Relaxed surfaces of HgCd3 (P63/mmc)

Miller indices refer to the conventional cell with roughly a = 5.8 Å, c = 5.6 Å. A slab's termination, or an adsorbate's site, needn't be the most stable one. Unless it was free, the lattice is the bulk crystal's, which may come from another functional.

A (10-13) slab (42 Cd and 14 Hg atoms), relaxed in r2SCAN+rVV10 with the first 20 atoms held:
56
Lattice="5.9358 0 0 2.9679 16.4304 0 0 0 26.4999" pbc="T T F"
Cd 2.968 9.858 11.328
Hg 5.936 9.856 11.329
Hg 2.968 0.836 11.624
Cd 5.936 0.834 11.625
Cd 1.482 7.442 12.216
Cd 4.454 7.442 12.216
Cd 4.45 14.856 12.511
Cd 7.422 14.856 12.511
Hg 2.968 5.031 13.102
Cd 5.936 5.033 13.101
Hg 2.968 12.442 13.398
Cd 5.936 12.439 13.399
Cd 1.486 2.617 13.989
Cd 4.45 2.617 13.989
Cd 4.454 10.031 14.284
Cd 7.417 10.031 14.284
Cd 2.968 0.208 14.875
Hg 5.936 0.206 14.876
Cd 2.968 7.614 15.172
Hg 5.936 7.617 15.171
Cd 4.459 13.082 7.349
Cd 7.415 13.082 7.35
Hg 2.969 3.417 7.773
Cd 5.936 3.357 8.001
Cd 5.936 10.608 8.188
Hg 2.969 10.653 8.159
Cd 1.5 0.893 8.751
Cd 4.44 0.893 8.756
Cd 1.488 8.178 8.939
Cd 4.449 8.178 8.942
Hg 2.97 14.821 9.349
Cd 5.938 14.791 9.373
Cd 2.968 5.717 9.626
Hg 5.938 5.773 9.795
Cd 4.449 12.381 10.562
Cd 7.425 12.382 10.562
Cd 1.495 3.372 10.878
Cd 4.442 3.373 10.88
Cd 4.44 14.101 15.622
Cd 7.43 14.099 15.62
Cd 1.487 5.092 15.938
Cd 4.447 5.091 15.938
Hg 5.934 11.699 16.705
Cd 2.968 11.755 16.874
Cd 5.933 2.682 17.126
Hg 2.965 2.652 17.151
Cd 4.448 9.294 17.561
Cd 7.423 9.295 17.558
Cd 1.468 0.149 17.749
Cd 4.464 0.149 17.744
Hg 2.967 6.82 18.341
Cd 5.935 6.865 18.312
Cd 5.935 14.116 18.499
Hg 2.967 14.056 18.727
Cd 1.477 4.39 19.151
Cd 4.456 4.391 19.15

A (10-12) slab (30 Cd and 10 Hg atoms), relaxed in r2SCAN+rVV10 with the first 16 atoms held:
40
Lattice="5.9358 0 0 0 11.7402 0 0 0 27.6187" pbc="T T F"
Cd 0 6.293 11.74
Hg 2.968 6.29 11.741
Cd 1.482 11.411 12.154
Cd 4.454 11.411 12.154
Cd 1.486 4.038 12.983
Cd 4.45 4.038 12.983
Hg 0 9.159 13.396
Cd 2.968 9.157 13.397
Hg 0 1.789 14.223
Cd 2.968 1.791 14.222
Cd 1.486 6.91 14.636
Cd 4.45 6.91 14.636
Cd 1.482 11.277 15.465
Cd 4.454 11.277 15.465
Cd 0 4.655 15.879
Hg 2.968 4.658 15.878
Cd 1.506 9.151 7.489
Cd 4.43 9.151 7.489
Hg 0 6.73 8.468
Cd 2.968 6.667 8.526
Hg 0 11.258 8.993
Cd 2.968 11.064 9.385
Cd 1.481 4.312 9.59
Cd 4.455 4.312 9.59
Cd 0 1.929 10.599
Cd 1.474 8.668 10.627
Cd 4.462 8.668 10.627
Hg 2.968 2.049 10.9
Hg 2.968 8.899 16.719
Cd 1.474 2.28 16.992
Cd 4.462 2.28 16.992
Cd 0 9.019 17.02
Cd 1.481 6.636 18.029
Cd 4.455 6.636 18.029
Cd 2.968 11.624 18.234
Hg 0 11.43 18.625
Cd 2.968 4.281 19.092
Hg 0 4.218 19.15
Cd 1.506 1.797 20.13
Cd 4.43 1.797 20.13
